Relaxed structures from a DFT study of a free-standing (011) film of 8 cation layers cut from polar orthorhombic (Pca21) HfO2; polar axis c, with 2 × (F⁻ added on the positive face and O replaced by F on the negative face) per 37 Å² cell

They can include metastable forms, forms that only their symmetry keeps from distorting, and reference structures, such as a clean host or a free molecule. Many lattices were held, and may come from another functional. Learned potentials proposed many of the starting structures, and made any amorphous part.

A film (4 F, 16 Hf and 30 O atoms), relaxed in r2SCAN+rVV10:
50
Lattice="5.2247 0 0 0 7.1084 0 0 0 27.8" pbc="T T F"
F 4.825 5.341 7.005
O 3.989 1.609 7.432
F 1.909 6.236 7.569
O 1.214 1.949 7.828
Hf 0.102 0.182 7.934
Hf 4.932 3.39 7.981
O 3.073 3.816 8.589
Hf 2.694 1.75 9.308
O 0.595 4.509 9.332
O 3.851 6.969 9.299
Hf 2.41 5.447 9.611
O 1.2 0.187 9.684
O 4.617 2.279 9.975
O 1.992 2.693 10.942
O 3.873 5.123 11.039
Hf 0.183 3.639 11.308
Hf 5.004 6.977 11.295
O 1.336 5.497 11.442
O 3.139 0.41 11.834
O 0.52 1.137 12.635
O 3.942 3.368 12.791
Hf 2.421 1.862 13.008
Hf 2.791 5.264 12.969
O 1.279 3.737 13.168
O 4.7 5.959 13.322
O 2.095 6.646 14.272
O 3.873 1.638 14.577
Hf 0.185 0.087 14.737
Hf 5.043 3.49 14.662
O 1.299 1.984 14.927
O 3.181 4.356 14.984
O 0.512 5.093 15.732
O 3.932 6.977 16.333
Hf 2.773 1.744 16.372
Hf 2.385 5.424 16.442
O 1.294 0.232 16.717
O 4.573 2.77 16.749
O 1.953 3.387 17.336
O 3.822 5.175 18.143
Hf 5.005 7.03 18.1
Hf 0.198 3.619 18.324
O 3.269 1.072 18.436
O 1.221 5.539 18.467
O 0.584 1.623 19.013
Hf 2.649 5.356 19.881
Hf 2.294 1.75 19.969
F 3.985 3.332 19.995
F 4.547 6.315 20.158
O 1.566 3.702 20.287
O 2.144 7.074 20.795

A film (4 F, 16 Hf and 30 O atoms), relaxed in r2SCAN+rVV10:
50
Lattice="5.2247 0 0 0 7.1084 0 0 0 27.7" pbc="T T F"
F 4.806 5.345 7.018
O 3.974 1.601 7.431
F 1.897 6.243 7.568
O 1.197 1.942 7.823
Hf 0.085 0.176 7.941
Hf 4.917 3.384 7.987
O 3.052 3.814 8.58
Hf 2.676 1.745 9.293
O 0.586 4.51 9.329
O 3.833 6.973 9.314
Hf 2.401 5.445 9.61
O 1.184 0.18 9.692
O 4.6 2.287 9.962
O 1.974 2.659 10.938
O 3.866 5.107 11.033
Hf 0.177 3.634 11.305
Hf 4.995 6.943 11.308
O 1.336 5.477 11.445
O 3.143 0.363 11.893
O 0.542 1.061 12.663
O 3.935 3.348 12.776
Hf 2.427 1.864 13.013
Hf 2.788 5.219 12.98
O 1.265 3.705 13.159
O 4.698 5.886 13.355
O 2.086 6.524 14.345
O 3.877 1.6 14.538
Hf 0.176 0.085 14.718
Hf 5.038 3.442 14.686
O 1.323 1.957 14.92
O 3.153 4.241 15.035
O 0.531 4.94 15.808
O 3.949 6.937 16.252
Hf 2.789 1.673 16.392
Hf 2.383 5.471 16.39
O 1.255 0.199 16.664
O 4.588 2.646 16.758
O 1.99 3.022 17.733
O 3.798 5.127 18.006
Hf 5.014 6.971 18.088
O 3.199 0.798 18.368
Hf 0.066 3.561 18.402
O 1.223 5.443 18.385
O 0.443 1.493 19.115
Hf 2.307 1.923 19.712
Hf 2.699 5.131 19.757
O 3.812 3.366 19.873
F 4.51 6.175 20.129
O 1.364 3.705 20.267
F 2.196 7.072 20.682

A film (4 F, 16 Hf and 30 O atoms), relaxed in r2SCAN+rVV10:
50
Lattice="5.2247 0 0 0 7.1084 0 0 0 27.8" pbc="T T F"
F 4.853 5.304 7.005
O 4.016 1.583 7.442
F 1.934 6.199 7.572
O 1.246 1.922 7.849
Hf 0.131 0.154 7.927
Hf 4.959 3.358 7.99
O 3.098 3.787 8.601
Hf 2.725 1.718 9.344
O 0.604 4.495 9.346
O 3.884 6.925 9.286
Hf 2.428 5.413 9.614
O 1.224 0.161 9.684
O 4.652 2.257 9.975
O 2.021 2.728 10.944
O 3.883 5.115 11.063
Hf 0.198 3.613 11.317
Hf 5.02 6.98 11.275
O 1.345 5.488 11.456
O 3.153 0.485 11.717
O 0.506 1.202 12.591
O 3.952 3.365 12.819
Hf 2.427 1.823 13.004
Hf 2.795 5.245 12.961
O 1.299 3.724 13.192
O 4.686 6.014 13.299
O 2.1 6.749 14.138
O 3.882 1.638 14.599
Hf 0.199 0.075 14.733
Hf 5.056 3.477 14.657
O 1.292 1.974 14.974
O 3.21 4.404 14.999
O 0.573 5.102 15.683
O 3.984 6.964 16.347
Hf 2.786 1.715 16.386
Hf 2.404 5.371 16.504
O 1.363 0.177 16.752
O 4.561 2.8 16.76
O 1.953 3.342 17.412
O 3.866 5.214 18.131
Hf 5.091 7.012 18.127
O 3.343 1.026 18.432
Hf 0.094 3.561 18.38
O 1.252 5.443 18.555
O 0.653 1.627 19.091
Hf 2.811 5.28 19.888
Hf 2.443 1.732 19.974
O 3.816 3.398 19.981
F 4.655 6.286 20.159
F 1.426 3.724 20.495
O 2.349 7.055 20.795

A film (4 F, 16 Hf and 30 O atoms), relaxed in r2SCAN+rVV10:
50
Lattice="5.2247 0 0 0 7.1084 0 0 0 30.1" pbc="T T F"
F 4.874 4.228 7.02
F 0.063 7.067 7.197
O 1.394 2.269 8.776
Hf 0.057 3.829 8.8
O 4.128 2.027 8.87
Hf 0.258 0.534 8.989
O 1.029 5.607 9.308
O 3.614 4.273 9.883
Hf 2.793 2.249 10.345
O 4.018 7.092 10.498
O 1.478 0.601 10.777
Hf 2.42 5.657 10.824
O 1.443 3.676 11.157
O 4.22 2.291 11.818
Hf 5.055 0.327 12.307
O 3.886 5.25 12.478
O 1.232 5.828 12.594
Hf 0.148 3.73 12.756
O 0.99 1.761 13.266
O 3.581 0.406 13.687
Hf 2.772 5.534 14.22
O 3.887 3.381 14.399
O 1.328 3.98 14.503
Hf 2.438 1.835 14.675
O 1.637 6.961 15.201
O 4.272 5.635 15.573
Hf 5.04 3.658 16.144
O 3.933 1.505 16.322
O 1.261 2.101 16.41
Hf 0.164 7.053 16.572
O 0.935 5.074 17.155
O 3.515 3.768 17.487
Hf 2.76 1.798 18.055
O 3.864 6.692 18.192
O 1.316 0.214 18.325
Hf 2.419 5.136 18.553
O 1.573 3.201 19.046
O 4.232 1.917 19.422
Hf 5.018 6.992 19.876
O 3.853 4.753 20.206
O 1.184 5.447 20.311
Hf 0.197 3.317 20.524
O 0.957 1.272 20.842
O 3.468 0.015 21.142
O 1.667 3.458 22.049
Hf 2.623 5.333 21.963
Hf 2.396 1.393 22.136
F 4.188 2.452 22.125
F 4.247 4.938 22.941
O 1.908 6.86 23.08
